Relaxed point defects in Zr3Si (P42/n)

Each is one defect in a periodic cell, named by the atoms that it adds and removes. Nearby atoms may have rearranged, and its site needn't be the most stable one. Unless it was free, the lattice is the bulk crystal's, which may come from another functional.

One interstitial O atom (OSi16Zr48, net moment 0.2 μB), relaxed in r2SCAN with the lattice free:
65
Lattice="-0.0357 0.0044 -10.9239 -10.9738 -0.016 5.4254 0.0318 11.0728 5.4574" pbc="T T T"
Zr -0.769 0.339 -9.457
Zr -5.171 0.752 -6.807
Zr -0.387 4.744 -6.757
Zr -3.671 3.967 -6.669
Zr -1.853 1.563 -6.608
Si -7.813 0.481 -5.683
Zr -1.246 8.602 -5.593
Zr -6.738 3.054 -5.334
Si -2.299 6.048 -5.257
Zr -4.728 5.16 -4.055
Zr -3.954 1.864 -3.997
Zr -1.557 3.743 -3.964
Zr -0.908 0.391 -3.925
Zr -7.912 1.223 -2.892
Zr -8.541 4.276 -2.898
Si -5.019 7.819 -2.936
Si -0.493 8.758 -2.907
O -2.857 0.731 -2.595
Zr -2.44 6.769 -2.574
Zr -3.068 9.793 -2.583
Si -10.487 2.27 -2.536
Si -5.957 3.213 -2.539
Zr -9.433 7.362 -1.565
Zr -7.065 9.202 -1.55
Zr -6.273 5.891 -1.427
Zr -5.059 0.763 -1.334
Zr -0.369 4.757 -1.296
Zr -3.65 4.03 -1.151
Zr -1.79 1.657 -1.048
Si -7.76 0.486 -0.22
Si -8.707 5.002 -0.223
Zr -4.261 7.958 -0.15
Zr -1.224 8.624 -0.121
Zr -9.781 2.423 0.142
Zr -6.705 3.041 0.132
Si -3.217 10.53 0.122
Si -2.26 6.039 0.222
Zr -7.352 7.07 1.172
Zr -9.133 9.487 1.181
Zr -10.611 6.292 1.288
Zr -5.9 10.216 1.262
Zr -4.725 5.134 1.411
Zr -3.918 1.849 1.519
Zr -1.537 3.692 1.581
Si -5.029 7.78 2.511
Zr -7.943 1.219 2.567
Zr -8.536 4.274 2.564
Si -0.492 8.771 2.556
Si -10.501 2.285 2.927
Si -5.977 3.205 2.917
Zr -2.438 6.735 2.893
Zr -3.082 9.732 2.854
Zr -9.413 7.364 3.905
Zr -7.018 9.201 3.913
Zr -6.252 5.869 4.045
Zr -10.162 10.661 4.029
Si -8.689 5.02 5.243
Zr -4.253 7.986 5.309
Zr -9.74 2.442 5.608
Si -3.175 10.536 5.736
Zr -7.321 7.091 6.646
Zr -9.131 9.491 6.624
Zr -10.585 6.305 6.761
Zr -5.836 10.278 6.753
Zr -10.186 10.683 9.515
